Relaxed structures: Im-3m Mo(100) on R-3 BaSnF6(10-10)

5 cells of Mo(100) on 1 of BaSnF6(10-10), with [012] along [0001]; the film is strained by +4.0% and +3.9% in the plane and −2.4% along its normal. The learned potential PET-MAD placed the film on the substrate, for up to three pairs of terminations. DFT then relaxed up to 6 Å on each side of the interface, with the rest of the substrate held and the rest of the film rigid, and the same atoms of each slab alone.

The interface (9 Ba, 54 F, 40 Mo and 9 Sn atoms), relaxed in r2SCAN+rVV10:
112
Lattice="7.3183 0 0 0 7.32 0 0 0 46.08" pbc="T T F"
F 4.751 7.032 7.09
F 0.139 1.068 7.445
F 0.073 5.905 8.166
Sn 6.116 0.057 8.467
Ba 2.408 7.28 8.676
F 4.872 1.552 8.946
F 7.182 3.288 9.271
F 2.455 4.726 9.496
F 4.919 6.193 9.573
F 7.251 0.455 10.069
F 2.405 2.183 10.147
Sn 1.196 3.681 10.632
Ba 4.909 3.658 10.712
F 0.045 5.209 11.12
F 2.436 6.918 11.34
F 4.852 1.095 11.721
F 0.043 2.609 11.841
F 2.478 4.051 12.098
F 4.881 5.833 12.425
Sn 3.655 0.002 12.848
Ba 7.302 0.028 12.79
F 2.428 1.502 13.225
F 4.867 3.245 13.455
F 0.012 4.747 13.843
F 2.428 6.233 13.944
F 4.891 0.415 14.331
F 0.012 2.158 14.562
Ba 2.439 3.66 14.95
Sn 6.099 3.66 14.95
F 4.867 5.162 15.338
F 7.307 6.905 15.568
F 2.451 1.087 15.956
F 4.867 2.573 16.057
F 0.012 4.075 16.445
F 2.451 5.818 16.675
Sn 1.22 0 17.063
Ba 4.879 0 17.063
F 7.307 1.502 17.451
F 2.428 3.245 17.681
F 4.891 4.747 18.069
F 7.307 6.233 18.17
F 2.451 0.415 18.558
F 4.891 2.158 18.788
Ba 0 3.66 19.176
Sn 3.659 3.66 19.176
F 2.428 5.162 19.564
F 4.867 6.905 19.795
F 0.012 1.087 20.183
F 2.428 2.573 20.283
F 4.891 4.075 20.671
F 0.036 5.826 20.887
Sn 6.112 7.303 21.256
Ba 2.465 7.318 21.355
F 4.891 1.467 21.737
F 0.047 3.273 21.927
F 2.483 4.759 22.314
F 4.931 6.225 22.403
F 0.045 0.471 22.709
F 2.403 2.15 23.076
Ba 4.863 3.611 23.448
Sn 1.239 3.706 23.449
F 0.029 5.229 23.726
F 2.401 6.937 24.285
F 7.216 2.681 24.494
F 4.731 0.992 24.81
F 2.512 4.085 24.89
F 4.984 5.67 25.113
Ba 7.239 0.093 25.257
Sn 3.638 6.958 25.9
F 1.492 1.806 26.523
F 0.159 5.192 26.535
F 5.052 2.66 26.938
Mo 5.448 1.182 28.468
Mo 1.374 2.22 28.462
Mo 4.406 3.931 28.486
Mo 0.138 5.242 28.494
Mo 3.233 6.727 28.565
Mo 0.677 0.183 29.81
Mo 2.154 4.559 29.839
Mo 5.221 5.996 29.822
Mo 3.532 1.707 29.891
Mo 6.649 3.141 29.861
Mo 5.863 0.908 31.435
Mo 1.425 2.404 31.495
Mo 4.39 3.855 31.478
Mo 0.003 5.305 31.502
Mo 2.888 6.771 31.471
Mo 0.709 0.182 32.921
Mo 3.638 1.657 32.93
Mo 6.558 3.121 32.926
Mo 2.193 4.579 32.931
Mo 5.115 6.053 32.912
Mo 5.841 0.922 34.524
Mo 1.45 2.386 34.524
Mo 4.377 3.85 34.524
Mo 7.305 5.314 34.524
Mo 2.914 6.778 34.524
Mo 0.721 0.193 36.013
Mo 3.648 1.657 36.013
Mo 6.575 3.121 36.013
Mo 2.184 4.585 36.013
Mo 5.112 6.049 36.013
Mo 5.844 0.924 37.634
Mo 1.453 2.389 37.634
Mo 4.38 3.852 37.634
Mo 7.307 5.316 37.634
Mo 2.916 6.78 37.634
Mo 0.725 0.194 38.891
Mo 3.653 1.658 38.891
Mo 6.58 3.122 38.891
Mo 2.189 4.586 38.891
Mo 5.116 6.05 38.891

The slab of R-3 BaSnF6(10-10) alone (9 Ba, 54 F and 9 Sn atoms), relaxed in r2SCAN+rVV10:
72
Lattice="7.3183 0 0 0 7.32 0 0 0 33.6" pbc="T T F"
F 4.751 7.032 6.826
F 0.139 1.068 7.181
F 0.073 5.905 7.901
Sn 6.116 0.057 8.202
Ba 2.408 7.28 8.412
F 4.872 1.552 8.681
F 7.182 3.288 9.007
F 2.455 4.726 9.231
F 4.919 6.193 9.309
F 7.251 0.455 9.804
F 2.405 2.183 9.883
Sn 1.196 3.681 10.368
Ba 4.909 3.658 10.447
F 0.045 5.209 10.856
F 2.436 6.918 11.075
F 4.852 1.095 11.456
F 0.043 2.609 11.577
F 2.478 4.051 11.834
F 4.881 5.833 12.16
Ba 7.302 0.028 12.525
Sn 3.655 0.002 12.583
F 2.428 1.502 12.96
F 4.867 3.245 13.191
F 0.012 4.747 13.579
F 2.428 6.233 13.679
F 4.891 0.415 14.067
F 0.012 2.158 14.298
Ba 2.439 3.66 14.685
Sn 6.099 3.66 14.685
F 4.867 5.162 15.073
F 7.307 6.905 15.304
F 2.451 1.087 15.692
F 4.867 2.573 15.792
F 0.012 4.075 16.18
F 2.451 5.818 16.411
Sn 1.22 0 16.799
Ba 4.879 0 16.799
F 7.307 1.502 17.186
F 2.428 3.245 17.417
F 4.891 4.747 17.805
F 7.307 6.233 17.905
F 2.451 0.415 18.293
F 4.891 2.158 18.524
Ba 0 3.66 18.912
Sn 3.659 3.66 18.912
F 2.428 5.162 19.299
F 4.867 6.905 19.53
F 0.012 1.087 19.918
F 2.428 2.573 20.018
F 4.891 4.075 20.406
F 0.006 5.824 20.65
Sn 6.099 0.003 21.012
Ba 2.448 7.301 21.06
F 4.877 1.494 21.424
F 7.279 3.276 21.754
F 2.395 4.72 22.013
F 4.9 6.228 22.13
F 7.308 0.411 22.525
F 2.392 2.118 22.735
Ba 4.847 3.666 23.133
Sn 1.242 3.646 23.216
F 0.035 5.142 23.712
F 2.495 6.876 23.767
F 4.839 1.135 24.259
F 7.312 2.593 24.356
F 2.573 4.043 24.574
F 4.878 5.779 24.884
Ba 0.024 0.052 25.178
Sn 3.638 7.272 25.357
F 2.374 1.426 25.671
F 2.304 6.258 26.375
F 4.999 0.303 26.733

The strained slab of Im-3m Mo(100) alone (40 Mo atoms), relaxed in r2SCAN+rVV10:
40
Lattice="7.3183 0 0 0 7.32 0 0 0 24" pbc="T T F"
Mo 5.801 0.886 6.82
Mo 1.41 2.35 6.82
Mo 4.337 3.814 6.82
Mo 7.264 5.278 6.82
Mo 2.873 6.742 6.82
Mo 0.674 0.155 8.087
Mo 3.601 1.619 8.087
Mo 6.529 3.083 8.087
Mo 2.138 4.547 8.087
Mo 5.065 6.011 8.087
Mo 5.796 0.886 9.728
Mo 1.405 2.35 9.728
Mo 4.332 3.814 9.728
Mo 7.259 5.278 9.728
Mo 2.868 6.742 9.728
Mo 0.673 0.153 11.176
Mo 3.6 1.617 11.176
Mo 6.527 3.081 11.176
Mo 2.136 4.545 11.176
Mo 5.064 6.009 11.176
Mo 5.795 0.886 12.781
Mo 1.404 2.35 12.781
Mo 4.332 3.814 12.781
Mo 7.259 5.278 12.781
Mo 2.868 6.742 12.781
Mo 0.675 0.157 14.27
Mo 3.602 1.621 14.27
Mo 6.529 3.085 14.27
Mo 2.138 4.549 14.27
Mo 5.066 6.013 14.27
Mo 5.798 0.888 15.892
Mo 1.407 2.352 15.892
Mo 4.334 3.816 15.892
Mo 7.262 5.28 15.892
Mo 2.871 6.744 15.892
Mo 0.679 0.158 17.148
Mo 3.607 1.622 17.148
Mo 6.534 3.086 17.148
Mo 2.143 4.55 17.148
Mo 5.07 6.014 17.148
